Relaxed surfaces of Co2GeSe (Pmc21)

Miller indices refer to the conventional cell with roughly a = 3.5 Å, b = 5.8 Å, c = 5.3 Å. A slab's termination, or an adsorbate's site, needn't be the most stable one. Unless it was free, the lattice is the bulk crystal's, which may come from another functional.

A (011) slab (48 Co, 24 Ge and 24 Se atoms, net moment 2.1 μB), relaxed in r2SCAN+rVV10 with the first 40 atoms held:
96
Lattice="7.8554 0 0 0 14.2218 0 0 0 24.8266" pbc="T T F"
Ge 3.967 -0.001 9.998
Ge 3.967 3.556 9.998
Ge 3.987 7.119 10.015
Ge 3.987 10.658 10.015
Se 1.772 1.778 10.911
Se 1.793 5.333 10.94
Se 1.813 8.889 10.941
Se 1.793 12.445 10.94
Se 6.381 1.778 11.511
Se 6.385 5.334 11.531
Se 6.416 8.889 11.548
Se 6.385 12.443 11.531
Co 4.079 1.778 11.581
Co 0.199 3.564 11.591
Co 4.076 5.336 11.595
Co 0.219 7.095 11.611
Co 4.115 8.889 11.613
Co 0.219 10.683 11.611
Co 4.076 12.441 11.595
Co 0.199 14.213 11.591
Ge 3.578 0.009 13.144
Ge 3.578 3.547 13.144
Co 1.976 1.778 13.204
Co 5.902 3.572 13.172
Co 1.998 5.33 13.24
Ge 3.597 7.11 13.162
Co 5.923 7.102 13.19
Co 2.011 8.889 13.235
Ge 3.597 10.667 13.162
Co 5.923 10.675 13.19
Co 1.998 12.447 13.24
Co 5.902 14.206 13.172
Ge 0.497 -0.001 13.899
Ge 0.497 3.556 13.899
Ge 0.517 7.119 13.916
Ge 0.517 10.658 13.916
Se 6.158 1.778 14.812
Se 6.178 5.333 14.841
Se 6.198 8.889 14.842
Se 6.178 12.445 14.841
Se 5.412 1.778 6.999
Se 5.347 5.348 7.028
Se 5.373 8.889 7.033
Se 5.347 12.429 7.028
Se 2.021 1.778 7.447
Se 2.01 5.357 7.491
Se 2.035 8.889 7.468
Se 2.01 12.42 7.491
Co 3.817 0.006 7.697
Co 3.817 3.549 7.697
Co 3.815 7.111 7.723
Co 3.815 10.666 7.723
Co 7.615 1.778 7.832
Co 7.606 5.353 7.848
Co 7.614 8.889 7.822
Co 7.606 12.424 7.848
Co 1.545 3.576 9.171
Co 1.563 7.113 9.22
Co 1.563 10.664 9.22
Co 1.545 14.202 9.171
Ge 7.056 0.008 9.269
Co 5.447 1.778 9.335
Ge 7.056 3.548 9.269
Ge 7.069 7.121 9.287
Ge 7.069 10.656 9.287
Co 5.475 5.332 9.363
Co 5.468 8.889 9.364
Co 5.475 12.446 9.363
Se 2.923 1.778 15.424
Co 4.618 3.564 15.439
Se 2.925 5.309 15.439
Se 2.925 12.468 15.439
Co 4.618 14.213 15.439
Co 4.633 7.107 15.455
Se 2.942 8.889 15.456
Co 4.633 10.67 15.455
Co 0.607 1.778 15.554
Co 0.602 5.315 15.574
Co 0.624 8.889 15.562
Co 0.602 12.462 15.574
Co 2.366 0.025 16.922
Co 2.366 3.531 16.922
Co 2.372 7.08 16.923
Co 2.372 10.697 16.923
Co 6.221 1.778 17.067
Co 6.211 5.281 17.089
Co 6.245 8.889 17.074
Co 6.211 12.497 17.089
Ge 0.023 0.02 17.225
Ge 0.023 3.535 17.225
Ge 7.842 7.096 17.228
Ge 7.842 10.681 17.228
Ge 4.67 0.042 17.808
Ge 4.67 3.514 17.808
Ge 4.716 7.086 17.809
Ge 4.716 10.691 17.809

A (102) slab (48 Co, 24 Ge and 24 Se atoms), relaxed in r2SCAN+rVV10 with the first 32 atoms held:
96
Lattice="5.8695 0 0 0 17.6432 0 0 0 25.9789" pbc="T T F"
Se 4.831 0.811 11.218
Se 1.023 5.214 11.228
Se 4.881 9.63 11.222
Se 1.023 14.037 11.228
Co 0.265 2.874 11.427
Co 5.605 7.271 11.417
Co 0.293 11.701 11.433
Co 5.577 16.085 11.414
Co 2.705 4.276 12.502
Co 3.205 8.697 12.493
Co 2.705 13.102 12.505
Co 3.158 17.518 12.494
Ge 2.048 10.779 12.646
Ge 2.021 1.964 12.653
Ge 3.848 6.374 12.652
Ge 3.822 15.204 12.657
Se 4.847 3.67 13.333
Se 1.039 8.088 13.322
Se 4.847 12.491 13.332
Se 0.988 16.907 13.326
Co 5.577 1.334 13.537
Co 0.293 5.719 13.518
Co 5.605 10.15 13.532
Co 0.265 14.547 13.521
Co 3.165 2.736 14.609
Co 2.712 7.152 14.598
Co 3.165 11.553 14.606
Co 2.664 15.973 14.597
Ge 3.822 0.413 14.751
Ge 2.048 4.837 14.761
Ge 3.848 9.241 14.757
Ge 2.021 13.651 14.756
Se 4.914 3.864 6.904
Se 0.968 8.235 6.928
Se 4.931 12.683 6.906
Se 0.955 17.06 6.931
Co 5.537 1.596 7.4
Co 0.337 5.974 7.389
Co 5.56 10.416 7.401
Co 0.338 14.795 7.394
Ge 3.717 0.575 8.431
Co 3.374 2.966 8.372
Ge 2.157 4.969 8.423
Co 2.541 7.364 8.382
Ge 3.742 9.394 8.429
Co 3.392 11.789 8.376
Ge 2.162 13.787 8.424
Co 2.526 16.185 8.383
Se 1.165 2.346 9.037
Se 1.19 11.162 9.041
Se 4.725 6.734 9.058
Se 4.714 15.556 9.057
Co 5.667 4.343 9.312
Co 0.237 8.737 9.286
Co 5.681 13.158 9.31
Co 0.209 17.562 9.288
Co 2.698 1.443 10.453
Co 3.145 5.845 10.461
Co 2.733 10.257 10.451
Co 3.139 14.67 10.465
Ge 3.876 3.534 10.55
Ge 2.01 7.953 10.561
Ge 3.889 12.359 10.556
Ge 1.981 16.775 10.557
Se 1.058 2.106 15.428
Se 4.845 6.526 15.423
Se 1.058 10.904 15.437
Se 4.791 15.34 15.429
Co 5.606 4.174 15.604
Co 0.308 8.573 15.619
Co 5.579 12.983 15.599
Co 0.259 17.426 15.618
Co 3.168 5.541 16.631
Co 2.743 1.147 16.669
Co 2.739 9.938 16.654
Co 3.088 14.372 16.672
Ge 3.965 3.203 16.949
Ge 1.952 7.602 16.962
Ge 3.948 12.011 16.999
Ge 1.893 16.438 16.97
Se 4.968 0.57 17.631
Se 0.926 4.986 17.586
Se 4.994 9.379 17.617
Se 0.827 13.801 17.63
Co 0.475 2.593 17.728
Co 5.418 6.999 17.728
Co 0.429 11.427 17.686
Co 5.401 15.834 17.707
Co 2.615 3.878 18.684
Co 3.269 8.313 18.7
Co 2.55 12.708 18.658
Co 3.267 17.094 18.685
Ge 2.207 1.553 19.018
Ge 3.653 5.997 18.985
Ge 2.205 10.423 19.001
Ge 3.636 14.797 19.016

A (100) slab (16 Co, 8 Ge and 8 Se atoms, net moment 1.2 μB), relaxed in r2SCAN+rVV10 with the first 16 atoms held:
32
Lattice="5.2207 0 0 0 5.8695 0 0 0 26.4726" pbc="T T F"
Se 3.673 1.023 10.565
Co 0.035 2.705 10.563
Co 2.646 3.165 10.568
Se 1.063 4.847 10.566
Co 0 0.293 12.327
Ge 4.135 3.848 12.343
Co 2.609 5.605 12.335
Ge 1.524 2.048 12.352
Se 3.661 1.039 14.121
Co 0.023 2.712 14.121
Co 2.633 3.205 14.121
Se 1.055 4.881 14.121
Co 0 0.293 15.915
Ge 1.524 2.048 15.89
Ge 4.135 3.848 15.899
Co 2.609 5.605 15.907
Se 3.587 1.108 6.837
Se 0.986 4.713 6.893
Co 0.015 2.62 7.275
Co 2.602 3.159 7.356
Co 5.107 0.283 8.656
Co 2.51 5.581 8.697
Ge 4.174 3.945 8.849
Ge 1.53 1.894 8.905
Se 1.042 4.817 17.649
Se 3.637 1.052 17.67
Co 0.056 2.674 17.733
Co 2.665 3.209 17.691
Co 5.171 0.312 19.272
Co 2.528 5.549 19.334
Ge 1.622 1.972 19.493
Ge 4.201 3.9 19.459
